Relaxed point defects in SmSe2S (Cmcm)

Each is one defect in a periodic cell, named by the atoms that it adds and removes. Nearby atoms may have rearranged, and its site needn't be the most stable one. Unless it was free, the lattice is the bulk crystal's, which may come from another functional.

One S vacancy (S17Se36Sm18), relaxed in r2SCAN+rVV10:
71
Lattice="11.6235 0 0 0 0 -11.6459 -5.8118 12.0406 0" pbc="T T T"
Se 1.972 1.713 -10.675
Se 9.651 1.713 -10.675
Se 5.812 1.773 -10.675
Sm 0 3.964 -10.675
Sm 3.877 4.193 -10.675
Sm 7.746 4.193 -10.675
S 3.861 7.095 -10.675
S 7.763 7.095 -10.675
Se -1.932 10.137 -10.675
Se 1.932 10.137 -10.675
Se 5.812 10.26 -10.675
S -1.86 4.998 -8.812
S 1.86 4.998 -8.812
Se 0 1.717 -8.7
Se 3.881 1.79 -8.731
Se 7.743 1.79 -8.731
S 5.812 4.956 -8.737
Sm 5.812 7.854 -8.749
Se 0 10.141 -8.738
Se -3.892 10.261 -8.733
Se 3.892 10.261 -8.733
Sm -2.048 7.857 -8.622
Sm 2.048 7.857 -8.622
Se 1.941 1.8 -6.788
Se 5.812 1.807 -6.792
Se 9.683 1.8 -6.788
Sm 0 4.201 -6.79
Sm 3.87 4.215 -6.799
Sm 7.754 4.215 -6.799
S 0 7.1 -6.805
S 3.891 7.113 -6.777
S 7.733 7.113 -6.777
Se -1.938 10.267 -6.776
Se 1.938 10.267 -6.776
Se 5.812 10.281 -6.802
Se 0 1.791 -4.852
Se 3.875 1.809 -4.852
Se 7.748 1.809 -4.852
S -1.936 4.963 -4.852
S 1.936 4.963 -4.852
S 5.812 4.971 -4.852
Sm -1.923 7.86 -4.852
Sm 1.923 7.86 -4.852
Sm 5.812 7.897 -4.852
Se -3.865 10.284 -4.852
Se 0 10.27 -4.852
Se 3.865 10.284 -4.852
Se 1.941 1.8 -2.917
Se 5.812 1.807 -2.913
Se 9.683 1.8 -2.917
Sm 0 4.201 -2.915
Sm 3.87 4.215 -2.906
Sm 7.754 4.215 -2.906
S 0 7.1 -2.9
S 3.891 7.113 -2.928
S 7.733 7.113 -2.928
Se -1.938 10.267 -2.929
Se 1.938 10.267 -2.929
Se 5.812 10.281 -2.903
Sm -2.048 7.857 -1.083
Sm 2.048 7.857 -1.083
Se 0 1.717 -1.005
Se 3.881 1.79 -0.974
Se 7.743 1.79 -0.974
S 5.812 4.956 -0.968
Sm 5.812 7.854 -0.956
Se 0 10.141 -0.967
Se -3.892 10.261 -0.972
Se 3.892 10.261 -0.972
S -1.86 4.998 -0.893
S 1.86 4.998 -0.893
